Relaxed structures from a DFT study of these cases:
- Cl in place of one Si atom in the top plane of the Ni/Si-terminated NiSi(010) surface; axes b < a < c
- Cl in place of one Si atom 3.3 Å below the Ni/Si-terminated NiSi(010) surface; axes b < a < c
- Cl in place of one Si atom 5.0 Å below the Ni/Si-terminated NiSi(010) surface; axes b < a < c

They can include metastable forms, forms that only their symmetry keeps from distorting, and reference structures, such as a clean host or a free molecule. Many lattices were held, and may come from another functional. Learned potentials proposed many of the starting structures, and made any amorphous part.

A slab (1 Cl, 28 Ni and 27 Si atoms), relaxed in rev-vdW-DF2 with the first 16 atoms held:
56
Lattice="7.6088 0 0 -0.6272 7.5829 0 0 0 23.6" pbc="T T F"
Ni 6.301 1.15 5.5
Ni 0.941 2.583 5.5
Si 3.208 2.787 5.5
Si 6.317 3.427 5.5
Ni 2.183 4.942 5.5
Ni 4.431 6.374 5.5
Si 6.699 6.578 5.5
Si 2.199 7.218 5.5
Si 4.782 0.365 7.181
Si 0.283 1.005 7.181
Ni 2.55 1.209 7.181
Ni 4.799 2.641 7.181
Si 0.664 4.156 7.181
Si 3.774 4.796 7.181
Ni 6.041 5 7.181
Ni 0.681 6.433 7.181
Si 3.195 2.79 8.834
Si 6.323 3.415 8.833
Si 6.69 6.582 8.837
Si 2.203 7.199 8.829
Ni 6.294 1.142 8.873
Ni 0.93 2.574 8.875
Ni 2.171 4.927 8.873
Ni 4.424 6.36 8.867
Si 4.758 0.367 10.508
Si 0.292 0.988 10.526
Ni 2.556 1.205 10.505
Ni 4.796 2.643 10.516
Si 0.652 4.159 10.538
Si 3.784 4.764 10.518
Ni 6.052 4.998 10.51
Ni 0.683 6.439 10.521
Ni 4.434 6.363 12.138
Ni 6.289 1.142 12.156
Ni 0.92 2.573 12.199
Si 3.185 2.774 12.2
Si 6.32 3.417 12.185
Ni 2.202 4.92 12.174
Si 6.696 6.597 12.205
Si 2.202 7.197 12.181
Si 4.776 0.334 13.844
Ni 4.8 2.611 13.809
Ni 6.058 5.013 13.782
Ni 0.698 6.465 13.81
Si 0.242 0.937 13.89
Ni 2.54 1.168 13.854
Si 0.634 4.211 13.866
Si 3.83 4.83 13.881
Ni 0.895 2.546 15.332
Ni 6.209 1.183 15.428
Si 3.162 2.843 15.422
Si 6.358 3.442 15.432
Ni 2.179 4.893 15.355
Si 2.245 7.12 15.421
Ni 4.403 6.416 15.491
Cl 5.883 7.194 16.958

A slab (1 Cl, 28 Ni and 27 Si atoms), relaxed in rev-vdW-DF2 with the first 16 atoms held:
56
Lattice="7.6088 0 0 -0.6272 7.5829 0 0 0 23.6" pbc="T T F"
Ni 6.301 1.15 5.5
Ni 0.941 2.583 5.5
Si 3.208 2.787 5.5
Si 6.317 3.427 5.5
Ni 2.183 4.942 5.5
Ni 4.431 6.374 5.5
Si 6.699 6.578 5.5
Si 2.199 7.218 5.5
Si 4.782 0.365 7.181
Si 0.283 1.005 7.181
Ni 2.55 1.209 7.181
Ni 4.799 2.641 7.181
Si 0.664 4.156 7.181
Si 3.774 4.796 7.181
Ni 6.041 5 7.181
Ni 0.681 6.433 7.181
Si 3.185 2.786 8.827
Si 6.325 3.417 8.836
Si 6.686 6.585 8.836
Si 2.206 7.211 8.837
Ni 6.293 1.143 8.863
Ni 0.927 2.569 8.864
Ni 2.171 4.93 8.883
Ni 4.423 6.364 8.872
Si 4.765 0.373 10.515
Si 0.288 1.005 10.533
Ni 2.551 1.214 10.53
Ni 4.785 2.641 10.498
Si 0.648 4.126 10.549
Si 3.795 4.769 10.513
Ni 6.058 4.997 10.524
Ni 0.684 6.434 10.498
Ni 2.182 4.93 12.119
Ni 4.439 6.379 12.145
Ni 6.285 1.131 12.178
Si 3.173 2.781 12.21
Si 6.305 3.38 12.16
Si 6.727 6.62 12.189
Si 2.215 7.204 12.18
Ni 0.895 2.552 12.282
Ni 6.029 5.008 13.676
Si 0.613 4.245 13.85
Si 3.769 4.819 13.823
Ni 0.742 6.464 13.811
Si 4.822 0.361 13.882
Ni 2.549 1.158 13.871
Ni 4.767 2.67 13.851
Si 0.217 0.834 13.983
Ni 0.872 2.557 15.267
Ni 6.197 1.21 15.439
Si 3.121 2.829 15.43
Si 6.372 3.45 15.405
Ni 2.155 4.878 15.36
Ni 4.488 6.352 15.419
Si 2.347 7.101 15.439
Cl 5.83 5.073 16.836

A slab (1 Cl, 28 Ni and 27 Si atoms), relaxed in rev-vdW-DF2 with the first 16 atoms held:
56
Lattice="7.6088 0 0 -0.6272 7.5829 0 0 0 23.6" pbc="T T F"
Ni 6.301 1.15 5.5
Ni 0.941 2.583 5.5
Si 3.208 2.787 5.5
Si 6.317 3.427 5.5
Ni 2.183 4.942 5.5
Ni 4.431 6.374 5.5
Si 6.699 6.578 5.5
Si 2.199 7.218 5.5
Si 4.782 0.365 7.181
Si 0.283 1.005 7.181
Ni 2.55 1.209 7.181
Ni 4.799 2.641 7.181
Si 0.664 4.156 7.181
Si 3.774 4.796 7.181
Ni 6.041 5 7.181
Ni 0.681 6.433 7.181
Si 3.191 2.789 8.831
Si 6.323 3.413 8.835
Si 6.69 6.582 8.838
Si 2.198 7.206 8.838
Ni 6.292 1.141 8.866
Ni 0.928 2.573 8.871
Ni 2.168 4.93 8.873
Ni 4.423 6.363 8.874
Si 4.76 0.381 10.508
Si 0.284 0.992 10.529
Ni 2.552 1.217 10.516
Ni 4.791 2.646 10.517
Si 0.639 4.154 10.537
Si 3.775 4.762 10.514
Ni 6.045 4.989 10.511
Ni 0.683 6.441 10.519
Ni 4.432 6.363 12.116
Ni 6.287 1.124 12.193
Ni 0.898 2.574 12.198
Si 3.17 2.788 12.201
Si 6.285 3.395 12.202
Ni 2.185 4.937 12.156
Si 6.687 6.589 12.173
Si 2.241 7.232 12.198
Ni 0.72 6.438 13.722
Ni 2.581 1.222 13.844
Si 0.622 4.193 13.844
Ni 5.997 5.006 13.799
Si 4.763 0.325 13.873
Si 0.298 0.918 13.916
Ni 4.745 2.63 13.864
Si 3.75 4.878 13.888
Ni 0.865 2.562 15.339
Si 3.066 2.924 15.398
Si 6.35 3.351 15.427
Ni 2.108 4.984 15.368
Ni 6.3 1.017 15.514
Ni 4.589 6.327 15.45
Si 6.924 6.462 15.501
Cl 4.818 0.135 17.12

A slab (1 Cl, 28 Ni and 27 Si atoms), relaxed in rev-vdW-DF2 with the first 16 atoms held:
56
Lattice="7.6088 0 0 -0.6272 7.5829 0 0 0 23.6" pbc="T T F"
Ni 6.301 1.15 5.5
Ni 0.941 2.583 5.5
Si 3.208 2.787 5.5
Si 6.317 3.427 5.5
Ni 2.183 4.942 5.5
Ni 4.431 6.374 5.5
Si 6.699 6.578 5.5
Si 2.199 7.218 5.5
Si 4.782 0.365 7.181
Si 0.283 1.005 7.181
Ni 2.55 1.209 7.181
Ni 4.799 2.641 7.181
Si 0.664 4.156 7.181
Si 3.774 4.796 7.181
Ni 6.041 5 7.181
Ni 0.681 6.433 7.181
Si 3.198 2.793 8.828
Si 6.325 3.399 8.82
Si 2.188 7.197 8.84
Ni 6.294 1.132 8.869
Ni 0.933 2.579 8.86
Ni 2.165 4.93 8.871
Ni 4.426 6.36 8.869
Si 6.715 6.575 8.865
Si 4.742 0.358 10.513
Si 0.297 1.005 10.51
Ni 2.554 1.224 10.489
Ni 4.781 2.635 10.515
Si 0.653 4.178 10.537
Si 3.77 4.744 10.506
Ni 6.046 4.975 10.468
Ni 0.71 6.467 10.608
Ni 6.257 1.148 12.084
Ni 4.394 6.302 12.08
Si 6.59 6.641 12.112
Ni 0.929 2.587 12.161
Si 3.196 2.743 12.24
Si 6.291 3.399 12.176
Ni 2.222 4.928 12.186
Si 2.365 7.303 12.266
Ni 0.688 6.452 13.568
Ni 6.069 5.054 13.71
Si 0.131 1.044 13.83
Ni 4.776 2.582 13.846
Si 0.602 4.193 13.803
Ni 2.424 1.201 13.913
Si 3.851 4.938 13.892
Si 3.084 2.888 15.322
Ni 2.143 4.963 15.303
Ni 0.778 2.631 15.378
Si 6.894 6.7 15.438
Ni 6.279 1.177 15.526
Si 6.205 3.554 15.497
Si 1.82 7.188 15.519
Ni 4.955 5.645 15.838
Cl 4.416 7.573 17.024

A slab (1 Cl, 28 Ni and 27 Si atoms), relaxed in rev-vdW-DF2 with the first 16 atoms held:
56
Lattice="7.6088 0 0 -0.6272 7.5829 0 0 0 23.6" pbc="T T F"
Ni 6.301 1.15 5.5
Ni 0.941 2.583 5.5
Si 3.208 2.787 5.5
Si 6.317 3.427 5.5
Ni 2.183 4.942 5.5
Ni 4.431 6.374 5.5
Si 6.699 6.578 5.5
Si 2.199 7.218 5.5
Si 4.782 0.365 7.181
Si 0.283 1.005 7.181
Ni 2.55 1.209 7.181
Ni 4.799 2.641 7.181
Si 0.664 4.156 7.181
Si 3.774 4.796 7.181
Ni 6.041 5 7.181
Ni 0.681 6.433 7.181
Si 3.204 2.781 8.849
Si 6.32 3.417 8.835
Si 6.695 6.577 8.846
Si 2.201 7.194 8.835
Ni 6.298 1.131 8.851
Ni 0.927 2.574 8.896
Ni 2.16 4.925 8.889
Ni 4.425 6.363 8.866
Si 4.792 0.35 10.544
Si 0.254 0.977 10.534
Ni 2.561 1.141 10.487
Ni 4.864 2.658 10.472
Si 3.781 4.823 10.512
Ni 6.038 5.009 10.536
Si 0.607 4.171 10.553
Ni 0.668 6.443 10.557
Ni 6.275 1.13 12.224
Ni 0.802 2.599 12.216
Cl 3.039 2.638 12.247
Ni 2.192 4.945 12.227
Ni 4.417 6.334 12.227
Si 6.683 6.575 12.249
Si 6.261 3.426 12.252
Si 2.197 7.178 12.274
Si 0.604 4.177 13.928
Ni 6.03 5.002 13.938
Ni 0.653 6.443 13.925
Si 4.837 0.341 13.964
Si 0.265 0.991 13.958
Ni 4.845 2.647 14.021
Si 3.783 4.852 14.004
Ni 2.59 1.128 14.052
Ni 0.916 2.568 15.463
Ni 2.116 4.91 15.481
Ni 6.305 1.087 15.553
Si 3.177 2.884 15.608
Si 6.378 3.389 15.602
Ni 4.42 6.36 15.566
Si 6.69 6.611 15.633
Si 2.27 7.159 15.641

A slab (1 Cl, 28 Ni and 27 Si atoms), relaxed in rev-vdW-DF2 with the first 16 atoms held:
56
Lattice="7.6088 0 0 -0.6272 7.5829 0 0 0 23.6" pbc="T T F"
Ni 6.301 1.15 5.5
Ni 0.941 2.583 5.5
Si 3.208 2.787 5.5
Si 6.317 3.427 5.5
Ni 2.183 4.942 5.5
Ni 4.431 6.374 5.5
Si 6.699 6.578 5.5
Si 2.199 7.218 5.5
Si 4.782 0.365 7.181
Si 0.283 1.005 7.181
Ni 2.55 1.209 7.181
Ni 4.799 2.641 7.181
Si 0.664 4.156 7.181
Si 3.774 4.796 7.181
Ni 6.041 5 7.181
Ni 0.681 6.433 7.181
Ni 0.921 2.519 8.832
Si 6.262 3.404 8.813
Ni 2.228 4.931 8.827
Ni 6.284 1.148 8.882
Si 3.213 2.76 8.862
Ni 4.416 6.372 8.897
Si 6.673 6.613 8.852
Si 2.204 7.233 8.85
Si 4.766 0.375 10.568
Si 0.267 1.015 10.566
Ni 2.559 1.219 10.567
Ni 4.825 2.658 10.569
Cl 0.744 4.303 10.569
Si 3.8 4.788 10.574
Ni 6.027 4.981 10.571
Ni 0.645 6.539 10.564
Ni 4.417 6.378 12.237
Ni 6.283 1.147 12.258
Ni 0.925 2.506 12.297
Si 3.217 2.751 12.289
Si 6.249 3.395 12.329
Ni 2.243 4.933 12.321
Si 6.673 6.622 12.269
Si 2.205 7.243 12.289
Si 0.672 4.142 13.946
Ni 6.053 5.006 13.927
Ni 0.669 6.437 13.922
Si 4.791 0.363 13.964
Si 0.295 1.012 13.964
Ni 2.571 1.188 13.999
Ni 4.775 2.646 14.001
Si 3.79 4.806 13.982
Ni 6.291 1.122 15.507
Ni 0.903 2.559 15.528
Ni 2.148 4.919 15.513
Ni 4.413 6.358 15.52
Si 3.143 2.865 15.619
Si 6.392 3.418 15.6
Si 6.677 6.631 15.593
Si 2.258 7.172 15.619
